Relaxed structures: Ge/GaAs0.3125P0.4375Sb0.25 on Ge(110)

Each layer is strained to the substrate's lattice, and an alloy is one quasirandom cell.

Bulk GaAs0.3125P0.4375Sb0.25, strained in its (110) plane (5 As, 16 Ga, 7 P and 4 Sb atoms), relaxed in r2SCAN+rVV10:
32
Lattice="7.9903 0 0 0 11.3 0 0 0 8.0398" pbc="T T T"
P 2.028 4.288 1.047
P 5.961 4.28 1.044
Ga 3.982 5.653 1.033
As 2.022 9.84 1.031
P 5.955 9.826 1.042
Ga 0.012 5.586 1.055
Ga 7.936 11.112 1.08
Ga 4.032 11.243 1.057
As 0.008 1.395 2.925
P 3.986 1.395 2.937
Ga 2.054 2.775 2.855
Ga 5.935 2.766 2.879
P 0.006 7.071 2.943
Ga 5.977 8.357 2.872
P 3.989 7.072 2.955
Ga 2.014 8.394 2.979
Ga 0.1 0.005 4.921
Ga 3.922 0.122 4.963
Sb 2.027 4.274 5
Sb 5.961 4.275 4.999
Ga 7.982 5.844 4.97
Ga 4.001 5.915 5.018
As 2.04 9.839 4.99
Sb 5.974 9.841 5.001
Sb 0.006 1.398 7.093
As 3.985 1.397 7.101
As 0.005 7.073 7.1
P 3.989 7.073 7.107
Ga 2.05 8.461 7.063
Ga 2.087 2.906 7.206
Ga 5.899 2.895 7.182
Ga 5.939 8.428 7.189

A superlattice of the two layers (10 As, 32 Ga, 64 Ge, 14 P and 8 Sb atoms), relaxed in r2SCAN:
128
Lattice="7.9903 0 0 0 11.3 0 0 0 32.0602" pbc="T T T"
Ge 2.025 4.317 1.036
Ge 5.963 4.31 1
Ge 0.004 5.684 1.004
Ge 3.988 5.758 0.999
Ge 2.019 9.884 1.02
Ge 3.991 0.018 1.05
Ge 5.967 9.88 1.056
Ge -0.001 11.227 1.159
Ge 3.996 1.511 3.003
Ge 7.985 1.503 3.03
Ge 1.998 2.922 3.041
Ge 5.988 2.933 3.026
Ge 3.997 7.148 3.027
Ge 7.985 7.141 2.997
Ge 2.003 8.543 3.048
Ge 5.983 8.551 3.083
Ge 3.993 0.086 5.008
Ge 7.987 0.099 5.038
Ge 5.995 4.308 5.044
Ge 3.992 5.708 5.012
Ge 7.988 5.726 5.008
Ge 1.99 9.975 5.03
Ge 1.989 4.307 5.051
Ge 5.995 9.977 5.058
Ge 3.992 1.493 7.019
Ge 7.988 1.495 7.04
Ge 5.99 2.905 7.045
Ge 3.992 7.14 7.008
Ge 7.987 7.143 7.012
Ge 1.995 8.558 7.026
Ge 5.989 8.556 7.044
Ge 1.994 2.905 7.052
Ge 3.992 0.077 9.02
Ge 7.987 0.072 9.023
Ge 1.996 4.321 9.044
Ge 5.988 4.319 9.041
Ge 3.992 5.736 9.019
Ge 7.988 5.734 9.02
Ge 1.996 9.963 9.029
Ge 5.988 9.962 9.043
Ge 0 1.485 11.012
Ge 3.99 1.484 11.024
Ge 1.995 2.902 11.04
Ge 5.99 2.895 11.036
Ge 0 7.143 11.022
Ge 3.99 7.142 11.022
Ge 1.996 8.56 11.033
Ge 5.989 8.554 11.043
Ge 3.994 0.089 13.038
Ge 7.989 0.094 13.015
Ge 1.994 4.316 13.04
Ge 5.992 4.322 13.026
Ge 3.995 5.73 13.02
Ge 7.986 5.735 13.023
Ge 1.994 9.965 13.04
Ge 5.993 9.972 13.039
Ge 7.975 1.445 15.045
Ge 1.998 2.858 15.019
Ge 5.991 2.889 15.016
Ge 1.999 8.453 14.979
Ge 5.988 8.497 15.003
Ge 4.009 1.445 15.079
Ge 4.005 7.054 15.07
Ge 7.978 7.053 15.081
Ga 7.935 11.189 16.913
P 2.005 4.184 16.971
P 5.987 4.178 17.001
Ga 0.006 5.544 17.026
Ga 3.991 5.55 17.013
As 2.001 9.835 16.989
P 5.987 9.807 16.959
Ga 4.047 11.223 16.995
Ga 2.052 2.683 18.791
Ga 5.939 2.666 18.835
Ga 5.988 8.286 18.781
As 0.011 1.312 18.882
P 3.985 1.306 18.921
P 0.011 6.997 18.921
P 3.989 6.998 18.911
Ga 2.009 8.329 18.915
Ga 3.925 0.04 20.933
Sb 2.034 4.211 20.922
Sb 5.957 4.213 20.93
Ga 7.985 5.775 20.937
As 2.049 9.756 20.938
Sb 5.973 9.757 20.926
Ga 0.107 11.208 20.86
Ga 4.002 5.86 20.979
Sb 0.008 1.319 23.026
Ga 2.051 8.384 23.013
As 3.989 1.324 23.052
Ga 2.089 2.83 23.126
Ga 5.903 2.82 23.108
As 0.007 6.999 23.058
P 3.99 7.001 23.067
Ga 5.94 8.351 23.124
P 2.029 4.207 25.011
P 5.965 4.2 25.012
Ga 0.013 5.507 25.037
Ga 3.985 5.57 25.017
As 2.022 9.769 25.012
P 5.958 9.753 25.015
Ga 4.035 11.17 25.04
Ga 7.937 11.046 25.067
Ga 2.055 2.7 26.821
Ga 5.98 8.278 26.841
As 0.007 1.322 26.922
P 3.99 1.325 26.913
Ga 5.937 2.699 26.853
P 0.006 6.989 26.919
P 3.992 6.993 26.932
Ga 2.014 8.311 26.947
Ga 3.925 0.023 28.913
Ga 7.987 5.76 28.942
As 2.046 9.757 28.948
Ga 0.108 11.208 28.908
Sb 2.03 4.195 28.965
Sb 5.96 4.197 28.977
Ga 3.998 5.837 28.998
Sb 5.978 9.756 28.969
As 3.97 1.339 31.028
As 0.016 7.077 31.028
Sb 0.018 1.356 31.062
P 3.979 7.073 31.057
Ga 2.052 8.49 31.082
Ga 5.888 2.817 31.162
Ga 2.097 2.862 31.188
Ga 5.94 8.402 31.193
